Relaxed point defects in ScN (Fm-3m)

Each is one defect in a periodic cell, named by the atoms that it adds and removes. Nearby atoms may have rearranged, and its site needn't be the most stable one. Unless it was free, the lattice is the bulk crystal's, which may come from another functional.

One N vacancy (N63Sc64, charge +2, atomic moments summing to 0.4 μB), relaxed in r2SCAN:
127
Lattice="-8.996 0 8.996 0 8.996 8.996 -8.996 8.996 0" pbc="T T T"
Sc -0.135 2.25 2.248
N -4.498 4.498 2.249
Sc -2.264 4.513 2.25
Sc -4.483 6.732 2.249
N -6.747 6.753 2.249
Sc -6.746 8.859 2.249
N -8.975 9.017 2.249
N -2.241 2.249 2.252
N -4.497 2.249 4.498
Sc -2.263 2.249 4.512
Sc -9 4.503 4.502
N -6.747 4.498 4.498
Sc -4.494 4.502 4.503
N -2.25 4.497 4.495
Sc -11.244 6.747 4.504
N -8.994 6.746 4.496
Sc -6.747 6.733 4.513
N -4.5 6.746 4.496
Sc -2.249 6.747 4.504
Sc -13.489 8.992 4.503
N -11.246 8.998 4.496
Sc -8.991 9.002 4.493
N -6.746 9.017 4.477
N -8.978 11.246 4.48
Sc -6.745 11.245 4.633
Sc -4.484 2.249 6.733
Sc -11.245 4.505 6.747
N -8.993 4.495 6.746
Sc -6.746 4.513 6.733
N -4.501 4.497 6.746
Sc -2.249 4.503 6.747
Sc -13.488 6.747 6.747
N -11.245 6.747 6.747
Sc -9.002 6.747 6.747
N -6.747 6.747 6.747
Sc -4.491 6.747 6.747
N -2.249 6.747 6.747
Sc -0.006 6.747 6.747
N -13.496 8.998 6.746
Sc -11.245 8.991 6.747
N -8.993 8.998 6.748
N -4.5 8.999 6.748
Sc -2.249 8.989 6.747
N -11.245 11.245 6.747
N -6.749 11.245 6.739
N -8.993 13.493 6.748
N -6.744 2.249 6.755
Sc -6.747 8.982 6.761
Sc -9.009 11.245 6.761
Sc -4.482 11.245 6.761
Sc -6.747 13.508 6.761
Sc -6.748 2.249 8.861
N -8.974 2.249 9.017
Sc -13.49 4.503 8.992
N -11.246 4.495 8.998
Sc -8.992 4.495 9
N -6.747 4.477 9.017
N -13.495 6.746 8.998
Sc -11.245 6.747 8.99
N -8.993 6.748 8.998
N -4.5 6.748 8.998
Sc -2.249 6.747 8.99
Sc -6.747 6.762 8.981
Sc -17.987 9 9.001
N -15.743 9.016 9.016
Sc -13.498 9.001 9
N -11.243 8.997 8.999
Sc -9 8.993 8.991
N -6.746 8.996 8.997
Sc -4.494 8.992 8.992
N -2.25 8.999 8.998
N -13.512 11.245 9.014
Sc -11.231 11.245 8.982
N -8.996 11.245 8.996
Sc -6.746 11.245 9.002
N -4.498 11.245 8.997
Sc -2.263 11.245 8.981
Sc -13.499 13.489 9.001
N -11.244 13.493 8.998
Sc -9 13.498 8.992
N -6.746 13.494 8.997
N -8.994 15.742 8.998
Sc -6.747 15.728 8.982
N -8.974 4.477 11.245
Sc -6.748 4.636 11.245
N -11.245 6.747 11.245
N -6.747 6.741 11.245
Sc -9.01 6.762 11.245
Sc -4.484 6.761 11.245
N -13.515 9.017 11.245
Sc -11.23 8.981 11.244
N -8.995 8.997 11.245
Sc -6.746 9.003 11.245
N -4.498 8.996 11.244
Sc -2.262 8.982 11.246
Sc -13.358 11.244 11.246
N -11.252 11.245 11.242
Sc -8.989 11.245 11.246
N -6.747 11.245 11.245
Sc -4.504 11.245 11.244
N -13.515 13.473 11.245
Sc -11.231 13.508 11.244
N -8.996 13.494 11.246
Sc -6.747 13.487 11.245
N -11.245 15.743 11.245
Sc -9.01 15.729 11.245
N -8.994 6.748 13.492
Sc -6.747 6.762 13.508
Sc -13.498 8.999 13.49
N -11.244 8.999 13.492
Sc -8.999 8.992 13.498
N -6.747 8.996 13.494
N -13.515 11.245 13.473
Sc -11.23 11.245 13.509
N -8.995 11.245 13.493
Sc -6.747 11.245 13.488
Sc -17.987 13.489 13.49
N -15.743 13.474 13.474
Sc -13.498 13.49 13.489
N -11.244 13.491 13.492
N -13.496 15.744 13.492
N -8.994 8.999 15.742
Sc -6.746 8.982 15.729
N -11.245 11.245 15.743
Sc -9.011 11.245 15.729
N -13.496 13.491 15.744
N -15.743 15.743 15.743

One N vacancy (N63Sc64, charge +3), relaxed in r2SCAN:
127
Lattice="-8.996 0 8.996 0 8.996 8.996 -8.996 8.996 0" pbc="T T T"
N -2.25 2.249 2.248
N -4.497 4.497 2.248
Sc -2.27 4.518 2.249
N -6.746 6.744 2.249
Sc -4.477 6.724 2.249
Sc -6.747 8.805 2.248
N -8.964 9.028 2.249
Sc -0.187 2.248 2.25
N -4.499 2.248 4.497
Sc -2.27 2.248 4.518
Sc -9.001 4.503 4.503
N -6.747 4.497 4.498
Sc -4.492 4.502 4.504
N -2.25 4.494 4.494
Sc -11.244 6.746 4.507
N -8.992 6.746 4.495
Sc -6.746 6.724 4.518
N -4.501 6.745 4.494
Sc -2.249 6.746 4.507
Sc -13.488 8.99 4.504
N -11.246 8.999 4.494
Sc -8.989 9.001 4.492
N -6.747 9.028 4.466
N -8.967 11.245 4.47
Sc -6.748 11.245 4.685
N -6.747 2.249 6.746
Sc -4.477 2.248 6.726
Sc -11.244 4.507 6.747
N -8.992 4.494 6.746
Sc -6.746 4.518 6.725
N -4.502 4.494 6.745
Sc -2.249 4.505 6.747
Sc -13.485 6.746 6.747
N -11.244 6.747 6.747
Sc -9.004 6.746 6.747
N -6.747 6.746 6.747
Sc -4.489 6.746 6.747
N -2.249 6.746 6.747
Sc -0.008 6.746 6.747
N -13.497 8.999 6.745
Sc -11.244 8.987 6.747
N -8.991 8.999 6.748
N -4.501 8.999 6.748
Sc -2.249 8.986 6.747
N -11.244 11.244 6.747
N -6.746 11.244 6.748
N -8.992 13.49 6.749
Sc -6.747 8.975 6.768
Sc -9.016 11.244 6.768
Sc -4.477 11.244 6.768
Sc -6.747 13.514 6.768
Sc -6.745 2.248 8.809
N -8.963 2.248 9.028
Sc -13.488 4.503 8.99
N -11.245 4.494 8.999
Sc -8.99 4.491 9.002
N -6.746 4.465 9.028
N -13.496 6.745 8.999
Sc -11.244 6.746 8.987
N -8.992 6.747 8.999
N -4.501 6.747 8.999
Sc -2.249 6.746 8.987
Sc -6.747 6.768 8.976
Sc -17.985 9.001 9.002
N -15.742 9.026 9.026
Sc -13.5 9.001 9.002
N -11.243 8.998 9
Sc -9.001 8.991 8.99
N -6.746 8.996 8.996
Sc -4.492 8.989 8.991
N -2.249 8.999 8.999
N -13.522 11.244 9.024
Sc -11.223 11.244 8.975
N -8.994 11.244 8.997
Sc -6.747 11.244 9.006
N -4.497 11.244 8.996
Sc -2.27 11.244 8.975
Sc -13.5 13.487 9.002
N -11.243 13.49 9
Sc -9.001 13.498 8.99
N -6.746 13.493 8.996
N -8.992 15.741 8.999
Sc -6.747 15.72 8.976
N -8.962 4.464 11.246
Sc -6.747 4.687 11.245
N -11.244 6.746 11.245
N -6.747 6.749 11.245
Sc -9.016 6.769 11.245
Sc -4.477 6.768 11.245
N -13.527 9.029 11.244
Sc -11.223 8.975 11.245
N -8.995 8.996 11.245
Sc -6.746 9.006 11.245
N -4.497 8.996 11.244
Sc -2.27 8.975 11.245
Sc -13.306 11.245 11.243
N -11.243 11.244 11.246
Sc -8.985 11.244 11.245
N -6.746 11.244 11.245
Sc -4.508 11.244 11.245
N -13.525 13.461 11.245
Sc -11.223 13.514 11.245
N -8.995 13.493 11.246
Sc -6.747 13.483 11.245
N -11.244 15.742 11.245
Sc -9.016 15.72 11.245
N -8.993 6.747 13.491
Sc -6.746 6.768 13.514
Sc -13.5 9.001 13.488
N -11.244 8.999 13.49
Sc -9.001 8.989 13.499
N -6.747 8.996 13.493
N -13.526 11.244 13.461
Sc -11.223 11.244 13.514
N -8.995 11.244 13.494
Sc -6.746 11.244 13.483
Sc -17.985 13.487 13.488
N -15.743 13.462 13.463
Sc -13.5 13.487 13.488
N -11.244 13.49 13.491
N -13.497 15.743 13.49
N -8.992 8.999 15.742
Sc -6.746 8.975 15.721
N -11.244 11.244 15.743
Sc -9.016 11.244 15.721
N -13.497 13.49 15.744
N -15.742 15.742 15.743

One Sc vacancy (N64Sc63, charge -3), relaxed in r2SCAN:
127
Lattice="-8.996 0 8.996 0 8.996 8.996 -8.996 8.996 0" pbc="T T T"
Sc -2.192 2.191 0
Sc -4.498 4.498 0
Sc -6.805 6.806 -0.001
Sc -2.195 0.001 2.194
N -2.241 2.241 2.241
Sc 0 2.192 2.193
Sc -8.996 6.805 2.192
N -6.756 6.756 2.24
Sc -6.805 8.997 2.191
N -4.498 4.499 2.251
N -8.995 8.996 2.394
Sc -4.498 0.001 4.498
N -4.499 2.252 4.498
Sc -8.996 4.498 4.498
N -6.745 4.498 4.498
Sc -4.499 4.5 4.497
N -2.252 4.499 4.498
Sc 0 4.498 4.498
N -8.997 6.738 4.51
N -4.498 6.746 4.498
Sc -11.236 6.755 4.494
Sc -6.756 6.758 4.493
N -11.254 8.997 4.509
Sc -8.998 8.997 4.499
N -6.738 8.996 4.51
Sc -4.498 8.997 4.498
Sc -11.237 11.238 4.494
Sc -6.756 11.235 4.494
N -8.997 11.255 4.51
N -8.996 4.511 6.738
N -4.498 4.499 6.744
N -11.247 6.746 6.745
Sc -8.996 6.746 6.745
N -6.745 6.745 6.745
N -13.483 8.997 6.738
Sc -11.247 8.997 6.745
Sc -6.746 8.996 6.745
N -4.511 8.997 6.738
N -11.247 11.247 6.745
Sc -8.997 11.248 6.745
N -6.746 11.247 6.745
N -8.996 13.482 6.737
Sc -6.802 0 6.801
Sc -8.996 2.192 6.804
N -6.756 2.24 6.755
Sc -11.236 4.493 6.756
Sc -6.756 4.494 6.755
Sc -13.498 6.755 6.756
Sc -4.494 6.758 6.755
N -2.24 6.756 6.756
N -8.996 8.996 6.761
Sc -2.192 8.996 6.805
Sc -13.499 11.238 6.755
Sc -4.494 11.235 6.756
Sc -11.236 13.5 6.755
Sc -6.756 13.498 6.756
Sc -6.804 2.193 8.996
N -8.997 2.395 8.996
N -11.255 4.511 8.996
Sc -8.996 4.498 8.996
N -6.738 4.51 8.996
Sc -4.498 4.498 8.996
N -13.482 6.738 8.995
Sc -11.247 6.745 8.996
Sc -6.746 6.746 8.996
N -4.51 6.738 8.996
N -8.996 6.762 8.996
Sc -2.193 6.805 8.996
N -15.598 8.996 8.997
Sc -13.494 8.997 8.994
N -11.231 8.997 8.996
Sc -8.996 8.996 8.996
N -6.761 8.996 8.995
Sc -4.499 8.996 8.998
N -2.394 8.997 8.994
Sc -11.247 11.247 8.996
N -8.996 11.231 8.996
Sc -6.745 11.248 8.996
N -13.483 11.254 8.995
N -4.511 11.255 8.996
N -11.254 13.483 8.996
Sc -8.996 13.495 8.995
N -6.738 13.482 8.996
N -8.995 15.598 8.996
Sc -11.237 4.495 11.236
Sc -6.756 4.493 11.236
N -11.247 6.746 11.246
Sc -8.996 6.746 11.246
N -6.745 6.745 11.246
Sc -13.499 6.758 11.235
Sc -4.494 6.755 11.236
Sc -11.247 8.997 11.247
N -8.997 8.997 11.23
Sc -6.746 8.996 11.246
N -15.752 11.237 11.236
Sc -13.499 11.235 11.236
N -11.247 11.248 11.246
Sc -8.997 11.247 11.246
N -6.746 11.247 11.247
Sc -4.494 11.238 11.236
N -13.494 13.494 11.248
Sc -11.236 13.499 11.236
Sc -6.757 13.5 11.235
N -11.237 15.752 11.236
N -8.996 4.51 11.254
N -13.482 8.997 11.254
N -4.51 8.997 11.254
N -8.996 13.482 11.254
N -8.996 6.738 13.482
Sc -11.236 6.758 13.498
Sc -6.756 6.755 13.498
N -11.254 8.997 13.481
Sc -8.994 8.996 13.492
N -6.738 8.996 13.482
N -13.495 11.247 13.494
Sc -11.236 11.235 13.498
Sc -6.756 11.238 13.498
N -8.996 11.254 13.482
N -15.741 13.494 13.494
Sc -13.494 13.493 13.494
N -11.248 13.494 13.494
N -13.494 15.741 13.494
N -8.998 8.997 15.597
N -13.494 13.494 15.74
Sc -8.996 6.805 15.799
N -11.236 11.237 15.752
N -15.751 15.751 15.751
